Relaxed point defects in N7Mg3Li15 (P3m1)

Each is one defect in a periodic cell, named by the atoms that it adds and removes. Nearby atoms may have rearranged, and its site needn't be the most stable one. Unless it was free, the lattice is the bulk crystal's, which may come from another functional.

One interstitial Li atom (Li106Mg21N49, charge +1), relaxed in r2SCAN:
176
Lattice="-7.0546 -6.1095 0 -8.8182 3.0547 0 0 0 -21.1854" pbc="T T T"
N -5.286 -3.106 -21.156
N -15.829 -3.02 -21.154
N -12.395 -3.031 -21.155
Mg -10.589 -4.06 -20.693
Mg -7.141 -4.012 -20.725
Mg -12.255 -0.968 -20.727
Mg -8.817 -1.014 -20.655
Mg -5.294 -1.028 -20.692
Mg -1.752 -1.015 -20.691
Mg -7.062 1.936 -20.726
Li -14.11 -2.035 -19.78
Mg -3.528 0.001 -18.988
Mg -12.254 -3.118 -18.905
Mg -8.797 -3.066 -18.939
Mg -5.284 -2.942 -18.906
Mg -0.101 -0.052 -18.905
Mg -10.601 -0.013 -18.937
Mg -7.058 0.02 -18.941
N -6.994 -4.1 -18.518
N -12.4 -1.058 -18.522
N -7.063 2.1 -18.519
N -10.531 -4.097 -18.444
N -8.821 -1.019 -18.443
N -5.298 -0.96 -18.445
N -1.813 -1.05 -18.444
Li -8.892 -5.097 -17.451
Li -10.525 -2.043 -17.452
Li -7.079 -1.98 -17.452
Li -3.499 -1.963 -17.451
Li -8.853 0.973 -17.452
Li -14.108 -2.036 -17.445
Li -5.248 0.962 -17.45
Li -7.057 -4.075 -16.37
Li -12.346 -1.012 -16.371
Li -7.051 2.036 -16.369
Li -10.589 -4.065 -16.325
Li -8.819 -1.017 -16.311
Li -5.295 -1.027 -16.326
Li -1.753 -1.015 -16.325
N -8.816 -5.091 -15.459
N -14.108 -2.032 -15.46
N -10.579 -2.034 -15.461
N -7.055 -2.029 -15.461
N -3.531 -2.033 -15.46
N -8.82 1.02 -15.461
N -5.288 1.025 -15.459
Mg -12.35 -3.045 -14.85
Mg -7.047 -6.103 -14.849
Mg -8.812 -3.056 -14.844
Mg -5.293 -3.056 -14.85
Mg -10.592 0.001 -14.843
Mg -7.052 0.013 -14.843
Mg -3.527 0.004 -14.843
Li -8.813 -5.093 -13.46
Li -14.108 -2.033 -13.457
Li -10.581 -2.038 -13.462
Li -7.051 -2.031 -13.462
Li -3.534 -2.036 -13.46
Li -8.821 1.023 -13.462
Li -5.288 1.029 -13.46
N -7.056 -6.106 -12.54
Li -10.578 -4.069 -12.529
Li -7.053 -4.068 -12.528
N -12.347 -3.051 -12.54
N -8.818 -3.052 -12.542
N -5.293 -3.051 -12.54
Li -12.344 -1.015 -12.527
Li -8.818 -1.014 -12.533
Li -5.291 -1.011 -12.53
Li -1.765 -1.016 -12.53
N -10.584 0.003 -12.542
N -7.056 0.005 -12.542
N -3.529 0.004 -12.541
Li -7.054 2.041 -12.528
Li -8.816 -5.092 -11.377
Li -14.109 -2.036 -11.375
Li -10.581 -2.035 -11.378
Li -7.054 -2.036 -11.378
Li -3.528 -2.036 -11.377
Li -8.817 1.02 -11.379
Li -5.29 1.02 -11.377
Li -12.345 -3.053 -10.443
Li -8.818 -3.054 -10.446
Li -5.292 -3.052 -10.443
Li -10.582 0.002 -10.446
Li -7.055 0.002 -10.446
Li -3.527 0.001 -10.445
Li -0.001 0 -10.442
N -8.815 -5.093 -9.375
Li -10.582 -4.075 -9.35
N -14.107 -2.038 -9.372
N -10.579 -2.038 -9.375
N -7.051 -2.038 -9.375
N -3.524 -2.037 -9.375
Li -8.818 -1.02 -9.351
N -8.815 1.017 -9.375
N -5.288 1.017 -9.374
Li -7.055 -4.075 -9.349
Li -12.346 -1.02 -9.35
Li -5.291 -1.02 -9.35
Li -1.764 -1.02 -9.349
Li -7.054 2.035 -9.349
Li -12.346 -3.054 -8.274
Li -8.82 -3.054 -8.279
Li -5.293 -3.055 -8.275
Li -10.584 -0.001 -8.279
Li -7.055 0 -8.279
Li -3.529 0.001 -8.278
Li -0.001 0 -8.274
Li -8.819 -5.09 -7.305
Li -14.109 -2.037 -7.302
Li -10.579 -2.035 -7.305
Li -7.058 -2.035 -7.305
Li -3.526 -2.037 -7.306
Li -8.818 1.014 -7.306
Li -5.292 1.018 -7.304
Li -10.581 -4.072 -6.227
Li -7.055 -4.07 -6.227
N -12.349 -3.054 -6.233
N -8.822 -3.053 -6.241
N -5.295 -3.052 -6.233
Li -12.348 -1.017 -6.227
Li -8.819 -1.016 -6.223
Li -5.292 -1.014 -6.229
Li -1.766 -1.017 -6.228
N -10.587 0.001 -6.241
N -7.059 0.002 -6.241
N -3.532 0.002 -6.241
N -0.005 0.002 -6.232
Li -7.056 2.039 -6.226
Li -8.809 -5.096 -5.144
Li -14.111 -2.037 -5.141
Li -10.59 -2.043 -5.146
Li -7.046 -2.039 -5.146
Li -3.535 -2.042 -5.146
Li -8.821 1.025 -5.147
Li -5.29 1.026 -5.144
Li -12.351 -3.051 -4.172
Li -8.817 -3.053 -4.196
Li -5.294 -3.058 -4.172
Li -10.586 -0.003 -4.196
Li -7.06 0.004 -4.196
Li -3.527 -0.003 -4.198
Li -8.815 3.051 -4.171
N -8.818 -5.095 -3.089
Li -10.586 -4.073 -3.099
Li -7.053 -4.081 -3.091
N -14.108 -2.039 -3.086
N -10.582 -2.037 -3.094
N -7.054 -2.041 -3.094
N -3.525 -2.037 -3.091
Li -12.353 -1.021 -3.087
Li -8.819 -1.021 -3.095
Li -5.294 -1.026 -3.098
Li -1.759 -1.022 -3.096
N -8.814 1.016 -3.094
N -5.287 1.015 -3.089
Li -7.053 2.038 -3.086
Li -8.811 -3.067 -2.062
Li -10.595 -0.003 -2.063
Li -7.05 0.011 -2.063
Li -3.528 0.001 -2.071
Li -12.342 -3.051 -2.015
Li -5.301 -3.056 -2.015
Li -8.816 3.054 -2.014
Li -8.861 -5.094 -1.015
Li -14.107 -2.037 -1.014
Li -10.519 -2.029 -1.02
Li -7.093 -1.987 -1.02
Li -3.508 -2.001 -1.018
Li -8.843 0.96 -1.021
Li -5.268 0.98 -1.016
N -8.859 -3.027 -0.041
N -10.541 0.025 -0.042
N -7.052 -0.045 -0.041
N -3.526 0.002 -0.04

One interstitial Mg atom (Li105Mg22N49, charge +2), loosely relaxed in r2SCAN:
176
Lattice="-7.0546 -6.1095 0 -8.8182 3.0547 0 0 0 -21.1854" pbc="T T T"
Mg -10.597 -4.066 -20.668
Mg -7.046 -4.064 -20.661
Mg -8.838 -1.014 -20.657
Mg -5.296 -1.042 -20.665
Mg -1.765 -1.031 -20.669
Mg -7.044 2.043 -20.664
Mg -12.346 -1.023 -20.555
Mg -8.822 -3.066 -18.961
Mg -7.056 -0.012 -18.962
Mg -3.528 -0.002 -18.968
Mg -0.009 -0.005 -18.964
Mg -12.352 -3.073 -18.909
Mg -5.308 -3.064 -18.904
Mg -10.577 -0.002 -18.907
N -10.59 -4.076 -18.483
N -7.06 -4.079 -18.479
N -8.823 -1.023 -18.477
N -5.293 -1.029 -18.483
N -1.769 -1.027 -18.483
N -7.059 2.026 -18.481
N -12.351 -1.026 -18.444
Li -8.825 -5.097 -17.507
Li -14.127 -2.053 -17.487
Li -10.573 -2.042 -17.488
Li -7.087 -2.025 -17.496
Li -3.531 -2.024 -17.489
Li -8.792 1.033 -17.495
Li -5.291 0.981 -17.496
Li -10.589 -4.08 -16.39
Li -7.063 -4.074 -16.388
Li -12.351 -1.023 -16.378
Li -8.827 -1.007 -16.379
Li -5.301 -1.035 -16.383
Li -1.758 -1.019 -16.392
Li -7.04 2.031 -16.379
N -8.819 -5.091 -15.495
N -14.111 -2.041 -15.487
N -10.582 -2.036 -15.487
N -7.056 -2.035 -15.492
N -3.533 -2.034 -15.489
N -8.82 1.017 -15.491
N -5.293 1.018 -15.49
Mg -12.344 -3.053 -14.892
Mg -8.819 -3.055 -14.908
Mg -5.297 -3.057 -14.899
Mg -10.59 0.005 -14.899
Mg -7.058 0 -14.901
Mg -3.526 0.002 -14.907
Mg -0.004 -0.002 -14.903
Li -8.816 -5.089 -13.51
Li -14.126 -2.037 -13.511
Li -10.562 -2.031 -13.512
Li -7.062 -2.037 -13.51
Li -3.539 -2.025 -13.511
Li -8.823 1.008 -13.511
Li -5.29 1.003 -13.511
Li -10.586 -4.078 -12.603
Li -7.061 -4.072 -12.583
N -12.351 -3.055 -12.554
N -8.826 -3.055 -12.565
N -5.296 -3.056 -12.562
Li -12.344 -1.016 -12.619
Li -8.82 -1.019 -12.573
Li -5.29 -1.017 -12.579
Li -1.764 -1.014 -12.602
N -10.586 0.002 -12.566
N -7.058 0.001 -12.557
N -3.531 -0.002 -12.57
N -0.004 0.001 -12.566
Li -7.061 2.041 -12.603
Li -8.83 -5.096 -11.424
Li -10.618 -2.067 -11.444
Li -3.5 -2.059 -11.438
Li -14.085 -2.022 -11.445
Li -7.039 -2.035 -11.433
Li -8.82 1.023 -11.437
Li -5.322 1.044 -11.439
Li -15.848 -3.054 -10.533
Li -12.374 -3.061 -10.495
Li -8.814 -3.029 -10.53
Li -5.28 -3.035 -10.516
Li -10.552 -0.044 -10.524
Li -7.066 -0.002 -10.507
Li -3.578 -0.002 -10.54
Li -7.031 -4.097 -9.451
Li -10.576 -4.045 -9.451
Li -1.796 -1.032 -9.483
N -8.814 -5.094 -9.388
N -14.098 -2.045 -9.411
N -10.579 -2.03 -9.411
N -7.046 -2.05 -9.396
N -3.537 -2.041 -9.406
Li -12.348 -1.023 -9.445
Li -8.814 -1.029 -9.396
Li -5.291 -1.011 -9.405
N -8.831 1.014 -9.399
N -5.282 1.028 -9.4
Li -7.064 2.031 -9.402
Li -8.725 -3.129 -8.377
Li -5.288 -3.05 -8.361
Li -0.116 -0.07 -8.38
Li -10.609 0.019 -8.37
Li -3.489 0.107 -8.388
Li -12.341 -3.051 -8.337
Li -7.055 -0.002 -8.333
Li -14.307 -2.114 -7.419
Li -10.388 -2.104 -7.415
Li -7.057 -2.039 -7.359
Li -3.536 -1.83 -7.407
Li -8.835 0.99 -7.365
Li -5.273 0.989 -7.369
Li -8.801 -5.09 -7.33
Mg -12.348 -1.023 -6.357
Li -10.593 -4.08 -6.276
N -8.814 -3.05 -6.265
N -12.353 -3.048 -6.255
N -5.286 -3.048 -6.276
Li -5.308 -1.01 -6.265
Li -1.748 -1.018 -6.256
N -10.588 -0.008 -6.286
N -7.055 0.003 -6.261
N -3.534 0.006 -6.273
Li -7.044 2.023 -6.322
N -8.82 3.049 -6.268
Li -7.058 -4.056 -6.231
Li -8.801 -1.001 -6.25
Li -8.837 -5.086 -5.191
Li -7.069 -1.989 -5.18
Li -5.337 0.999 -5.194
Li -8.737 1.055 -5.194
Li -14.223 -2.166 -5.118
Li -10.441 -2.132 -5.118
Li -3.54 -1.879 -5.11
Li -12.334 -3.134 -4.178
Li -8.694 -3.117 -4.169
Li -5.366 -3.051 -4.196
Li -10.475 0.044 -4.218
Li -7.061 0.004 -4.173
Li -0.129 -0.048 -4.175
Li -3.548 0.144 -4.185
Li -12.318 -1.011 -3.598
N -8.815 -5.1 -3.136
Li -10.545 -4.029 -3.055
N -7.049 -2.06 -3.135
N -3.546 -2.104 -3.1
N -14.028 -2.014 -3.099
N -10.621 -2.003 -3.101
Li -8.813 -1.047 -3.079
Li -5.274 -1.005 -3.112
Li -1.841 -1.03 -3.077
N -8.841 1.022 -3.145
N -5.279 1.026 -3.138
Li -7.092 2.047 -3.09
Li -7.018 -4.137 -3.035
Li -12.364 -3.211 -2.068
Li -5.388 -2.953 -2.076
Li -10.504 0.032 -2.08
Li -8.772 -3.075 -2.024
Li -0.081 -0.071 -2.022
Li -7.042 -0.002 -2.035
Li -3.542 0.039 -2.027
Li -12.424 -1.079 -1.703
Li -8.826 -5.093 -0.931
Li -14.213 -2.096 -0.939
Li -10.514 -2.073 -0.942
Li -7.088 -2.013 -0.947
Li -3.525 -1.97 -0.938
Li -8.794 1.004 -0.949
Li -5.297 0.964 -0.937
N -5.252 -3.083 -0.09
N -12.348 -3.014 -0.091
N -10.62 -0.023 -0.08
N -8.816 -3.053 -0.045
N -7.058 -0.004 -0.046
N -3.538 -0.001 -0.045
N -8.822 3.047 -0.046

One interstitial Mg atom (Li105Mg22N49, charge +1, atomic moments summing to 0.4 μB), relaxed in r2SCAN:
176
Lattice="-7.0546 -6.1095 0 -8.8182 3.0547 0 0 0 -21.1854" pbc="T T T"
Mg -10.595 -4.069 -20.673
Mg -7.055 -4.066 -20.671
Mg -8.837 -1.009 -20.657
Mg -5.296 -1.045 -20.661
Mg -1.764 -1.028 -20.673
Mg -7.047 2.032 -20.664
Mg -12.346 -1.021 -20.568
Mg -8.828 -3.062 -18.96
Mg -7.057 -0.008 -18.96
Mg -3.532 -0.007 -18.966
Mg -8.822 3.049 -18.963
Mg -12.347 -3.073 -18.917
Mg -5.307 -3.06 -18.913
Mg -10.576 0.003 -18.912
N -10.589 -4.082 -18.486
N -7.064 -4.077 -18.487
N -12.351 -1.025 -18.455
N -8.823 -1.022 -18.479
N -5.297 -1.028 -18.481
N -1.767 -1.022 -18.486
N -7.057 2.03 -18.483
Li -8.823 -5.097 -17.508
Li -14.121 -2.048 -17.492
Li -10.579 -2.041 -17.494
Li -7.08 -2.031 -17.496
Li -3.534 -2.026 -17.494
Li -8.799 1.029 -17.497
Li -5.292 0.993 -17.496
Li -10.585 -4.078 -16.387
Li -7.062 -4.077 -16.388
Li -12.35 -1.021 -16.38
Li -8.826 -1.012 -16.379
Li -5.3 -1.031 -16.378
Li -1.762 -1.02 -16.389
Li -7.046 2.032 -16.377
N -8.819 -5.092 -15.503
N -14.111 -2.038 -15.496
N -10.583 -2.035 -15.495
N -7.057 -2.036 -15.497
N -3.531 -2.035 -15.496
N -8.819 1.016 -15.496
N -5.295 1.018 -15.495
Mg -12.345 -3.054 -14.894
Mg -8.819 -3.056 -14.902
Mg -5.296 -3.056 -14.897
Mg -10.586 0.004 -14.897
Mg -7.057 -0.001 -14.896
Mg -3.529 0.004 -14.902
Mg -0.005 -0.002 -14.899
Li -8.819 -5.089 -13.51
Li -14.117 -2.041 -13.516
Li -10.571 -2.033 -13.514
Li -7.058 -2.039 -13.507
Li -3.538 -2.028 -13.515
Li -8.823 1.015 -13.507
Li -5.288 1.012 -13.507
Li -10.583 -4.073 -12.591
Li -7.059 -4.075 -12.586
N -12.35 -3.053 -12.58
N -8.816 -3.058 -12.594
N -5.294 -3.054 -12.585
Li -12.347 -1.016 -12.603
Li -8.821 -1.022 -12.572
Li -5.289 -1.014 -12.57
Li -1.767 -1.014 -12.595
N -10.585 0.001 -12.584
N -7.059 0.001 -12.569
N -3.53 0.007 -12.596
N -0.009 -0.003 -12.597
Li -7.063 2.04 -12.587
Li -8.83 -5.094 -11.42
Li -10.627 -2.055 -11.442
Li -3.516 -2.065 -11.441
Li -14.094 -2.015 -11.447
Li -7.039 -2.042 -11.427
Li -8.837 1.007 -11.427
Li -5.315 1.042 -11.426
Li -15.836 -3.055 -10.537
Li -12.379 -3.039 -10.491
Li -8.835 -3.019 -10.534
Li -5.268 -3.045 -10.504
Li -10.586 -0.043 -10.507
Li -7.065 -0.008 -10.499
Li -3.569 -0.026 -10.539
Li -10.585 -4.057 -9.457
Li -7.044 -4.09 -9.459
N -14.158 -2.075 -9.463
N -10.552 -2.059 -9.451
N -3.554 -1.998 -9.452
Li -1.792 -1.033 -9.47
N -8.824 -5.096 -9.398
N -7.064 -2.045 -9.403
Li -12.356 -1.025 -9.359
Li -8.822 -1.024 -9.4
Li -5.301 -1.015 -9.408
N -8.837 1.012 -9.406
N -5.298 1.017 -9.401
Li -7.066 2.026 -9.406
Li -8.736 -3.125 -8.384
Li -0.097 -0.052 -8.39
Li -3.507 0.099 -8.39
Li -5.243 -3.066 -8.321
Li -12.326 -3.007 -8.306
Li -10.637 -0.014 -8.322
Li -7.049 0.002 -8.321
Li -14.274 -2.118 -7.459
Li -10.409 -2.114 -7.435
Li -7.057 -2.043 -7.364
Li -3.542 -1.847 -7.436
Li -8.839 1.003 -7.367
Li -5.272 1.011 -7.365
Li -8.811 -5.094 -7.343
Mg -12.335 -1.015 -6.43
Li -10.581 -4.082 -6.257
N -15.866 -3.056 -6.263
N -8.797 -3.056 -6.261
Li -5.302 -0.998 -6.266
N -3.521 0.01 -6.27
Li -7.045 2.027 -6.291
Li -7.044 -4.058 -6.239
N -12.332 -3.081 -6.186
N -5.296 -3.016 -6.194
Li -8.789 -1.009 -6.25
Li -1.748 -1.017 -6.244
N -10.531 0.01 -6.209
N -7.045 0.007 -6.248
Li -8.816 -5.081 -5.203
Li -7.047 -1.997 -5.179
Li -8.756 1.029 -5.199
Li -5.327 0.999 -5.182
Li -14.196 -2.137 -5.123
Li -10.458 -2.109 -5.122
Li -3.56 -1.904 -5.118
Li -12.321 -3.143 -4.169
Li -8.691 -3.114 -4.186
Li -5.37 -3.04 -4.174
Li -0.113 -0.055 -4.19
Li -7.062 0.002 -4.178
Li -10.471 0.061 -4.204
Li -3.526 0.138 -4.199
Li -12.316 -1.01 -3.656
N -8.813 -5.1 -3.132
Li -10.542 -4.034 -3.063
N -7.059 -2.056 -3.106
N -3.546 -2.113 -3.071
N -14.028 -2.011 -3.07
N -10.634 -2.002 -3.071
Li -8.818 -1.044 -3.084
Li -5.274 -1.005 -3.12
Li -1.832 -1.027 -3.069
N -8.836 1.026 -3.121
N -5.276 1.018 -3.108
Li -7.084 2.043 -3.095
Li -7.024 -4.135 -3.043
Li -12.357 -3.213 -2.058
Li -5.399 -2.949 -2.06
Li -10.515 0.025 -2.071
Li -8.78 -3.06 -2.031
Li -7.043 -0.008 -2.038
Li -3.556 0.028 -2.034
Li -8.87 2.993 -2.034
Li -12.441 -1.084 -1.779
Li -8.825 -5.096 -0.96
Li -8.797 1.006 -0.964
Li -14.21 -2.095 -0.934
Li -10.522 -2.072 -0.944
Li -7.097 -2.013 -0.949
Li -3.524 -1.974 -0.94
Li -5.3 0.961 -0.944
N -5.259 -3.084 -0.076
N -12.353 -3.019 -0.076
N -10.616 -0.019 -0.067
N -8.819 -3.05 -0.043
N -7.056 -0.01 -0.042
N -3.538 -0.002 -0.045
N -8.82 3.048 -0.045

N in place of one Li atom (Li104Mg21N50, charge +2), loosely relaxed in r2SCAN:
175
Lattice="-7.0546 -6.1095 0 -8.8182 3.0547 0 0 0 -21.1854" pbc="T T T"
Mg -10.659 -4.063 -20.673
Mg -7.086 -4.066 -20.706
Mg -5.268 -1.088 -20.671
Mg -12.33 -1.004 -20.704
Mg -8.828 -1.021 -20.745
Mg -1.721 -0.959 -20.674
Mg -7.06 2.005 -20.698
Mg -8.899 -3.038 -19.021
Mg -7.04 -0.076 -19.018
Mg -10.528 0.049 -19.013
Mg -3.528 -0.004 -19.015
Mg -5.305 -3.168 -18.898
Mg -15.781 -3.008 -18.909
Mg -12.448 -2.999 -18.888
N -10.639 -4.069 -18.471
N -7.17 -4.025 -18.493
N -5.277 -1.066 -18.469
N -12.253 -0.958 -18.478
N -8.822 -1.023 -18.474
N -1.737 -0.984 -18.469
N -7.058 1.917 -18.484
Li -8.848 -5.104 -17.589
Li -10.559 -2.007 -17.569
Li -7.101 -2.04 -17.57
Li -3.53 -2.004 -17.589
Li -8.795 0.988 -17.573
Li -5.269 0.996 -17.591
N -14.088 -2.026 -16.705
Li -10.574 -4.07 -16.488
Li -7.168 -4.027 -16.498
Li -5.315 -1.014 -16.486
Li -1.761 -1.042 -16.487
Li -12.21 -0.924 -16.481
Li -7.035 1.902 -16.488
Li -8.818 -1.008 -16.42
N -8.807 -5.081 -15.49
N -7.066 -2.053 -15.484
N -14.087 -2.029 -15.508
N -10.582 -2.008 -15.478
N -3.512 -2.048 -15.484
N -8.791 1.015 -15.48
N -5.292 1.018 -15.487
Mg -8.831 -3.05 -14.905
Mg -10.562 0.018 -14.878
Mg -7.041 -0.014 -14.891
Mg -3.522 -0.001 -14.937
Mg -12.091 -3.191 -14.742
Mg -5.293 -2.772 -14.743
Mg -0.245 -0.148 -14.741
Li -8.939 -5.016 -13.454
Li -14.102 -2.039 -13.47
Li -5.279 0.882 -13.451
Li -10.455 -1.956 -13.443
Li -7.187 -1.985 -13.446
Li -3.404 -1.963 -13.449
Li -8.785 0.883 -13.44
Li -7.071 -4.068 -12.586
N -5.288 -3.085 -12.614
N -15.837 -3.041 -12.618
N -12.363 -3.032 -12.613
Li -12.319 -0.994 -12.588
N -7.042 -0.025 -12.55
N -3.524 0.002 -12.561
Li -7.035 2.016 -12.579
Li -10.625 -4.051 -12.459
N -8.839 -3.046 -12.548
Li -5.28 -1.068 -12.468
Li -1.717 -0.981 -12.464
N -10.554 0.023 -12.548
Li -8.811 -1.014 -12.352
Li -8.82 -5.031 -11.359
Li -7.029 -2.092 -11.356
Li -3.468 -2.055 -11.357
Li -14.097 -2.029 -11.406
Li -10.634 -2.027 -11.354
Li -5.328 0.973 -11.357
Li -8.782 1.063 -11.354
Li -7.034 -6.064 -10.42
Li -12.382 -3.07 -10.419
Li -5.255 -3.081 -10.416
Li -8.837 -3.022 -10.407
Li -10.54 0.005 -10.406
Li -7.067 -0.036 -10.408
Li -3.518 0 -10.429
N -8.808 -5.09 -9.393
N -14.103 -2.038 -9.423
N -10.575 -2.042 -9.391
N -7.045 -2.035 -9.391
N -3.52 -2.043 -9.392
N -8.816 1.017 -9.391
N -5.289 1.018 -9.392
Li -10.584 -4.078 -9.332
Li -7.053 -4.063 -9.328
Li -12.332 -1.027 -9.328
Li -8.815 -1.021 -9.291
Li -5.283 -1.023 -9.333
Li -1.758 -1.014 -9.332
Li -7.061 2.026 -9.328
Li -12.338 -3.062 -8.258
Li -5.289 -3.045 -8.256
Li -3.529 -0.001 -8.258
Li -0.01 -0.003 -8.258
Li -8.822 -3.071 -8.249
Li -10.595 0.011 -8.248
Li -7.038 0.005 -8.249
Li -8.819 -5.099 -7.28
Li -14.107 -2.037 -7.296
Li -10.581 -2.036 -7.283
Li -7.054 -2.037 -7.284
Li -3.532 -2.032 -7.279
Li -8.816 1.018 -7.284
Li -5.282 1.021 -7.279
N -12.351 -3.053 -6.252
N -5.297 -3.053 -6.252
N -0.005 0.001 -6.253
Li -10.582 -4.07 -6.202
Li -7.056 -4.073 -6.208
N -8.823 -3.054 -6.248
Li -12.35 -1.016 -6.207
Li -8.82 -1.017 -6.204
Li -5.296 -1.016 -6.202
Li -1.765 -1.02 -6.203
N -10.588 0.001 -6.247
N -7.06 0.002 -6.248
N -3.533 0.001 -6.249
Li -7.056 2.039 -6.208
Li -8.82 -5.095 -5.127
Li -14.113 -2.037 -5.134
Li -10.589 -2.03 -5.128
Li -7.062 -2.043 -5.127
Li -3.532 -2.036 -5.125
Li -8.816 1.016 -5.129
Li -5.294 1.018 -5.126
Li -12.354 -3.056 -4.168
Li -8.836 -3.064 -4.174
Li -5.295 -3.059 -4.168
Li -10.589 0.01 -4.172
Li -7.05 -0.005 -4.174
Li -3.532 0.001 -4.17
Li -0.002 0 -4.168
N -8.823 -5.086 -3.097
Li -10.596 -4.069 -3.061
Li -7.056 -4.064 -3.079
N -14.111 -2.039 -3.103
N -10.581 -2.037 -3.101
N -7.059 -2.037 -3.101
N -3.521 -2.04 -3.095
Li -12.344 -1.026 -3.076
Li -8.823 -1.019 -3.088
Li -5.295 -1.03 -3.065
Li -1.76 -1.014 -3.065
N -8.821 1.013 -3.101
N -5.299 1.01 -3.096
Li -7.071 2.034 -3.075
Li -7.058 -6.066 -2.014
Li -12.396 -3.072 -2.012
Li -5.267 -3.089 -2.014
Li -8.817 -3.046 -2.037
Li -10.583 -0.013 -2.034
Li -7.074 -0.005 -2.037
Li -3.534 -0.007 -2.032
Li -8.874 -5.061 -0.98
Li -10.601 -2.065 -1.002
Li -7.03 -2.038 -1.003
Li -3.487 -2.019 -0.982
Li -8.835 1.041 -1.004
Li -5.301 0.958 -0.984
Li -14.113 -2.042 -0.928
N -8.862 -3.06 -0.031
N -5.297 -3.095 -0.01
N -15.842 -3.039 -0.015
N -12.384 -3.039 -0.007
N -10.572 0.036 -0.025
N -7.037 -0.038 -0.029
N -3.533 -0.001 -0.022
